Relaxed structures: P63/mmc Hf(0001) on P63/mmc C(0001)

7 cells of Hf(0001) on 12 of C(0001), with [1-540] along [1-100]; the film is strained by +1.0% and +1.0% in the plane and −0.3% along its normal. The learned potential PET-MAD placed the film on the substrate, for up to three pairs of terminations. DFT then relaxed up to 6 Å on each side of the interface, with the rest of the substrate held and the rest of the film rigid, and the same atoms of each slab alone.

The interface (C96Hf35), relaxed in r2SCAN+rVV10:
131
Lattice="0 8.5078 0 -7.368 -4.2539 0 0 0 35.84" pbc="T T F"
C -4.931 -2.84 6.747
C -6.159 -2.132 6.747
C -3.703 -2.132 6.747
C -6.159 -0.713 6.747
C -3.703 -0.713 6.747
C -1.247 -0.713 6.747
C -4.931 -0.005 6.747
C -2.475 -0.005 6.747
C -0.019 -0.005 6.747
C -4.931 1.413 6.747
C -2.475 1.413 6.747
C -0.019 1.413 6.747
C -6.159 2.122 6.747
C -3.703 2.122 6.747
C -1.247 2.122 6.747
C -6.159 3.54 6.747
C -3.703 3.54 6.747
C -1.247 3.541 6.747
C -4.931 4.249 6.747
C -2.475 4.249 6.747
C -0.019 4.249 6.747
C -2.475 5.668 6.747
C -0.019 5.668 6.747
C -1.247 6.376 6.747
C -6.146 -3.547 10.251
C -6.146 -2.129 10.25
C -3.69 -2.129 10.25
C -4.918 -1.42 10.251
C -2.462 -1.42 10.251
C -4.918 -0.002 10.25
C -2.462 -0.002 10.25
C -0.006 -0.002 10.25
C -6.146 0.707 10.251
C -3.69 0.707 10.251
C -1.234 0.707 10.251
C -6.146 2.125 10.25
C -3.69 2.125 10.25
C -1.234 2.125 10.25
C -4.918 2.834 10.251
C -2.462 2.834 10.251
C -0.006 2.834 10.251
C -4.918 4.252 10.25
C -2.462 4.252 10.25
C -0.006 4.252 10.25
C -3.69 4.961 10.251
C -1.234 4.961 10.251
C -1.234 6.379 10.25
C -0.006 7.088 10.251
C -5.009 -2.769 13.603
C -6.239 -2.058 13.603
C -3.784 -2.057 13.604
C -6.237 -0.641 13.602
C -3.781 -0.64 13.602
C -1.325 -0.642 13.603
C -5.012 0.07 13.602
C -2.555 0.068 13.606
C -0.1 0.07 13.603
C -5.008 1.486 13.609
C -2.553 1.485 13.614
C -0.097 1.487 13.605
C -6.238 2.197 13.603
C -3.782 2.198 13.614
C -1.328 2.196 13.614
C -6.238 3.613 13.606
C -3.781 3.615 13.617
C -1.323 3.613 13.615
C -5.012 4.323 13.606
C -2.554 4.322 13.614
C -0.098 4.325 13.606
C -2.554 5.739 13.609
C -0.096 5.741 13.606
C -1.328 6.449 13.604
C -6.165 -2.136 16.844
C -4.917 -0.006 16.844
C -1.258 0.68 16.847
C -3.699 6.353 16.842
C -6.16 -3.548 16.941
C -2.475 -0.013 16.851
C -0.03 -0.011 16.914
C -6.148 0.694 16.944
C -3.706 0.698 16.873
C -6.149 2.122 16.928
C -4.94 2.84 16.862
C -2.474 2.823 16.898
C -0.013 2.819 16.878
C -4.932 4.243 16.86
C -0.012 4.24 16.868
C -1.226 4.946 16.869
C -3.7 4.952 16.883
C -1.241 6.356 16.932
C -2.483 7.067 16.946
C -4.929 -1.431 16.972
C -3.702 2.122 17.006
C -1.248 2.108 17.013
C -2.464 4.234 16.994
C -0.02 7.078 16.973
Hf -1.454 -0.302 19.035
Hf -5.689 3.499 19.065
Hf -0.286 5.261 19.091
Hf -6.687 -2.024 19.166
Hf -4.577 0.355 19.164
Hf -2.476 2.822 19.234
Hf -3.564 5.881 19.166
Hf -7.058 -3.886 21.59
Hf -2.779 0.937 21.621
Hf -5.962 1.611 21.608
Hf -0.699 3.448 21.642
Hf -3.906 4.011 21.637
Hf -1.737 6.44 21.591
Hf -4.945 -1.451 21.658
Hf -6.678 -2.063 24.117
Hf -1.415 -0.24 24.117
Hf -4.573 0.368 24.117
Hf -2.468 2.799 24.117
Hf -5.626 3.407 24.117
Hf -0.363 5.23 24.117
Hf -3.521 5.837 24.117
Hf -7.031 -3.889 26.673
Hf -4.926 -1.458 26.673
Hf -2.821 0.973 26.673
Hf -5.979 1.581 26.673
Hf -0.716 3.404 26.673
Hf -3.874 4.012 26.673
Hf -1.768 6.442 26.673
Hf -6.682 -2.066 29.079
Hf -1.419 -0.243 29.079
Hf -4.577 0.365 29.079
Hf -2.472 2.796 29.079
Hf -5.63 3.403 29.079
Hf -0.367 5.226 29.079
Hf -3.525 5.834 29.079

The strained slab of P63/mmc Hf(0001) alone (Hf35), relaxed in r2SCAN+rVV10:
35
Lattice="0 8.5078 0 -7.368 -4.2539 0 0 0 23.04" pbc="T T F"
Hf -6.661 -2.087 6.617
Hf -1.398 -0.264 6.617
Hf -4.556 0.343 6.617
Hf -2.45 2.774 6.617
Hf -5.608 3.382 6.617
Hf -0.345 5.205 6.618
Hf -3.503 5.813 6.617
Hf -7.014 -3.887 8.972
Hf -4.909 -1.456 8.972
Hf -2.804 0.975 8.972
Hf -5.961 1.583 8.972
Hf -0.699 3.406 8.972
Hf -3.856 4.014 8.972
Hf -1.751 6.444 8.972
Hf -6.646 -2.057 11.519
Hf -1.383 -0.234 11.519
Hf -4.541 0.374 11.519
Hf -2.436 2.805 11.519
Hf -5.594 3.412 11.519
Hf -0.331 5.236 11.519
Hf -3.489 5.843 11.519
Hf -6.999 -3.883 14.075
Hf -4.894 -1.452 14.075
Hf -2.789 0.979 14.075
Hf -5.947 1.587 14.075
Hf -0.684 3.41 14.075
Hf -3.842 4.017 14.075
Hf -1.736 6.448 14.075
Hf -6.65 -2.06 16.481
Hf -1.387 -0.237 16.481
Hf -4.545 0.371 16.481
Hf -2.44 2.802 16.481
Hf -5.598 3.409 16.481
Hf -0.335 5.232 16.481
Hf -3.493 5.84 16.481
